Relaxed structures: Fm-3m LuS(100) on Fm-3m TiN(100)

5 cells of LuS(100) on 8 of TiN(100), with [031] along [001]; the film is strained by +0.3% and +0.3% in the plane and +0.2% along its normal. The learned potential PET-MAD placed the film on the substrate, for up to three pairs of terminations. DFT then relaxed up to 6 Å on each side of the interface, with the rest of the substrate held and the rest of the film rigid, and the same atoms of each slab alone.

The interface (25 Lu, 48 N, 25 S and 48 Ti atoms), relaxed in r2SCAN+rVV10:
146
Lattice="5.9858 5.9858 0 -5.9858 5.9858 0 0 0 38.4" pbc="T T F"
N -2.991 2.993 7.071
N 0.001 2.993 7.071
N -5.984 5.985 7.071
N -2.992 5.985 7.071
N 0.001 5.985 7.071
N 2.994 5.985 7.071
N -2.992 8.978 7.071
N 0.001 8.978 7.071
Ti -1.496 4.487 7.254
Ti 1.496 4.487 7.254
Ti -4.489 7.48 7.254
Ti -1.496 7.48 7.254
Ti 1.496 7.48 7.254
Ti 4.489 7.48 7.254
Ti -1.496 10.473 7.254
Ti 1.496 10.473 7.254
N -1.497 4.488 9.234
N 1.496 4.488 9.234
N -4.49 7.481 9.234
N -1.497 7.481 9.234
N 1.496 7.481 9.234
N 4.489 7.481 9.234
N -1.497 10.473 9.234
N 1.496 10.473 9.234
Ti -0.002 2.991 9.255
Ti 2.991 2.991 9.255
Ti -2.995 5.984 9.255
Ti -0.002 5.984 9.255
Ti 2.991 5.984 9.255
Ti 5.984 5.984 9.255
Ti -0.002 8.977 9.255
Ti 2.991 8.977 9.255
Ti 1.494 1.496 11.335
Ti -1.499 4.489 11.335
Ti 1.494 4.489 11.335
Ti 4.487 4.489 11.335
Ti -1.499 7.482 11.335
Ti 1.494 7.482 11.335
Ti 4.487 7.482 11.335
Ti 1.494 10.475 11.335
N -0.001 2.992 11.364
N 2.992 2.992 11.364
N -2.993 5.984 11.364
N -0.001 5.984 11.364
N 2.992 5.984 11.364
N 5.985 5.984 11.364
N -0.001 8.977 11.364
N 2.992 8.977 11.364
N -1.496 1.501 13.415
N 1.493 4.484 13.414
Ti 2.992 5.985 13.45
N 1.49 7.484 13.415
N -1.493 10.472 13.414
Ti 0 2.991 13.48
Ti 2.996 3.002 13.482
N -4.486 4.497 13.466
N -1.507 4.492 13.465
Ti -2.994 5.986 13.517
Ti 0.009 5.981 13.482
Ti 5.975 5.99 13.483
N -4.481 7.477 13.465
N -1.502 7.472 13.465
Ti -0.001 8.978 13.48
Ti 2.987 8.967 13.484
Ti -1.491 1.533 15.512
Ti 1.488 4.453 15.509
N 2.992 5.985 15.538
Ti 1.459 7.489 15.511
Ti -1.46 10.469 15.51
N -0.002 0.016 15.581
N 0 2.992 15.571
Ti -4.481 4.522 15.605
Ti -1.532 4.496 15.605
N 0 5.968 15.579
Ti -1.504 7.447 15.603
Ti -4.456 7.471 15.604
N -2.977 8.979 15.579
N -0.001 8.978 15.571
N 2.976 8.977 15.581
N -2.993 5.985 15.655
Ti 2.992 5.983 17.469
Ti 0.003 2.99 17.561
Ti 3.058 3.073 17.561
N 1.536 4.475 17.648
N 4.501 4.528 17.65
Ti 0.08 5.918 17.563
Ti 5.904 6.05 17.566
Ti 2.927 8.896 17.567
Ti -0.003 8.979 17.561
Ti -2.992 5.987 17.728
N 1.482 7.441 17.651
N 4.448 7.494 17.652
N 1.521 1.575 17.899
N -1.518 4.408 17.9
N -1.416 7.458 17.898
N 1.417 10.497 17.901
Lu 1.663 2.321 20.239
Lu -1.635 3.668 20.233
Lu -0.657 7.327 20.237
Lu 0.69 10.625 20.234
S -0.61 1.088 20.477
S 0.643 4.895 20.477
S -2.979 5.986 20.469
S 1.922 8.35 20.476
S -1.885 9.603 20.479
Lu 3.012 5.983 20.679
Lu -0.582 1.172 23.12
S 1.798 2.392 23.069
S -1.764 3.591 23.068
Lu 0.616 4.811 23.12
Lu -2.975 5.985 23.131
S -0.582 7.196 23.067
Lu 1.837 8.378 23.12
Lu -1.802 9.576 23.12
S 0.617 10.759 23.068
S 3.01 5.984 23.208
S -0.582 1.195 25.803
Lu 1.812 2.392 25.803
Lu -1.779 3.589 25.803
S 0.615 4.786 25.803
S -2.976 5.983 25.803
Lu 3.01 5.983 25.803
Lu -0.582 7.18 25.803
S 1.812 8.378 25.803
S -1.779 9.575 25.803
Lu 0.615 10.772 25.803
S 1.813 2.393 28.437
S -1.779 3.59 28.437
S 3.01 5.984 28.437
S -0.582 7.182 28.437
S 0.615 10.773 28.437
Lu -0.581 1.196 28.497
Lu 0.616 4.787 28.497
Lu -2.976 5.984 28.497
Lu 1.813 8.379 28.497
Lu -1.779 9.576 28.497
Lu 1.815 2.39 30.999
Lu -1.776 3.587 30.999
Lu 3.012 5.981 30.999
Lu -0.579 7.178 30.999
Lu 0.618 10.77 30.999
S -0.579 1.194 31.315
S 0.618 4.785 31.315
S -2.973 5.982 31.315
S 1.816 8.377 31.315
S -1.776 9.574 31.315

The strained slab of Fm-3m LuS(100) alone (25 Lu and 25 S atoms), relaxed in r2SCAN+rVV10:
50
Lattice="5.9858 5.9858 0 -5.9858 5.9858 0 0 0 25.6" pbc="T T F"
S -0.567 1.194 7.274
S 0.631 4.786 7.274
S -2.961 5.983 7.274
S 1.828 8.377 7.274
S -1.764 9.575 7.274
Lu 1.828 2.392 7.652
Lu -1.764 3.589 7.652
Lu 3.025 5.983 7.652
Lu -0.566 7.18 7.652
Lu 0.631 10.772 7.652
Lu -0.567 1.195 10.047
Lu 0.63 4.787 10.047
Lu -2.961 5.984 10.047
Lu 1.827 8.378 10.047
Lu -1.764 9.575 10.047
S 1.827 2.393 10.192
S -1.764 3.59 10.192
S 3.025 5.984 10.192
S -0.567 7.181 10.192
S 0.63 10.773 10.192
S -0.567 1.196 12.802
Lu 1.827 2.393 12.802
Lu -1.764 3.59 12.802
S 0.63 4.787 12.802
S -2.961 5.985 12.802
Lu 3.024 5.985 12.802
Lu -0.567 7.182 12.802
S 1.827 8.379 12.802
S -1.764 9.576 12.802
Lu 0.63 10.773 12.802
S 1.827 2.394 15.436
S -1.764 3.591 15.436
S 3.025 5.986 15.436
S -0.567 7.183 15.436
S 0.63 10.774 15.436
Lu -0.567 1.197 15.496
Lu 0.631 4.788 15.496
Lu -2.961 5.986 15.496
Lu 1.828 8.38 15.496
Lu -1.764 9.577 15.496
Lu 1.83 2.391 17.998
Lu -1.761 3.588 17.998
Lu 3.027 5.983 17.998
Lu -0.564 7.18 17.998
Lu 0.633 10.771 17.998
S -0.564 1.195 18.313
S 0.633 4.786 18.313
S -2.958 5.984 18.313
S 1.831 8.378 18.313
S -1.761 9.575 18.313
